Relaxed point defects in Sr4Fe4O11 (Cmmm)

Each is one defect in a periodic cell, named by the atoms that it adds and removes. Nearby atoms may have rearranged, and its site needn't be the most stable one. Unless it was free, the lattice is the bulk crystal's, which may come from another functional.

One interstitial O atom (Fe16O45Sr16, net moment 0.1 μB), relaxed in r2SCAN+U with the lattice free:
77
Lattice="-10.9636 0 5.4687 -10.9635 -7.7157 0 21.9271 -0.0001 0" pbc="T T T"
O -9.635 -5.955 1.305
O -1.317 -5.956 1.305
O 1.304 -5.999 1.297
O 9.671 -6 1.297
O 4.138 -5.721 1.334
O 6.837 -5.721 1.334
O -6.788 -5.595 1.3
O -4.165 -5.594 1.3
O -4.16 -2.146 1.303
O 15.135 -2.146 1.303
O 4.14 -1.955 1.336
O 6.834 -1.956 1.336
O -1.311 -1.766 1.302
O 12.285 -1.766 1.302
O 1.31 -1.731 1.299
O 9.665 -1.732 1.299
Sr 5.487 -3.859 2.637
O -13.865 -7.697 2.727
O -8.052 -7.697 2.737
O -2.901 -7.697 2.736
O 2.912 -7.697 2.727
Fe -8.217 -5.799 2.742
Fe -2.735 -5.799 2.742
Fe 2.746 -5.799 2.722
Fe 8.228 -5.799 2.722
Sr -10.958 -3.865 2.732
Sr 0.005 -3.865 2.732
O 2.549 -3.881 2.689
O 8.426 -3.881 2.689
Fe -2.733 -1.923 2.731
Fe 2.744 -1.923 2.732
Fe 8.23 -1.923 2.732
Fe 13.708 -1.923 2.731
Sr -5.476 -0.004 2.732
Sr 0.006 -0.003 2.732
Sr 5.487 -0.004 2.732
Sr 10.969 -0.003 2.732
O -8.414 -3.881 2.775
Sr -5.476 -3.859 2.827
O -2.538 -3.881 2.775
O -6.826 -5.722 4.13
O -4.127 -5.722 4.13
O -6.823 -1.954 4.127
O -4.129 -1.955 4.127
O -12.281 -5.956 4.159
O -9.66 -6 4.166
O -1.293 -6 4.166
O 1.328 -5.956 4.159
O -15.129 -5.595 4.164
O 4.176 -5.595 4.164
O 4.171 -2.146 4.161
O 6.803 -2.146 4.161
O 1.322 -1.766 4.162
O 9.652 -1.765 4.162
O -9.654 -1.731 4.165
O -1.299 -1.731 4.165
Fe -16.44 -5.839 5.466
Fe -5.476 -5.804 5.466
Fe -10.957 -5.746 5.466
Fe 0.005 -5.746 5.466
Sr -13.617 -3.868 5.466
O -10.935 -3.861 5.466
Sr -8.193 -3.854 5.466
Sr -2.759 -3.855 5.466
O -0.018 -3.861 5.466
Sr 2.665 -3.868 5.466
O -5.477 -3.734 5.465
Fe -10.954 -1.974 5.466
Fe 0.001 -1.974 5.466
Fe -5.476 -1.95 5.466
Fe 5.487 -1.918 5.466
O -5.476 -0.051 5.467
Sr -8.113 -0.002 5.466
Sr -2.84 -0.002 5.466
Sr 2.85 -0.003 5.466
O 5.487 -0.027 5.466
Sr 8.124 -0.004 5.466
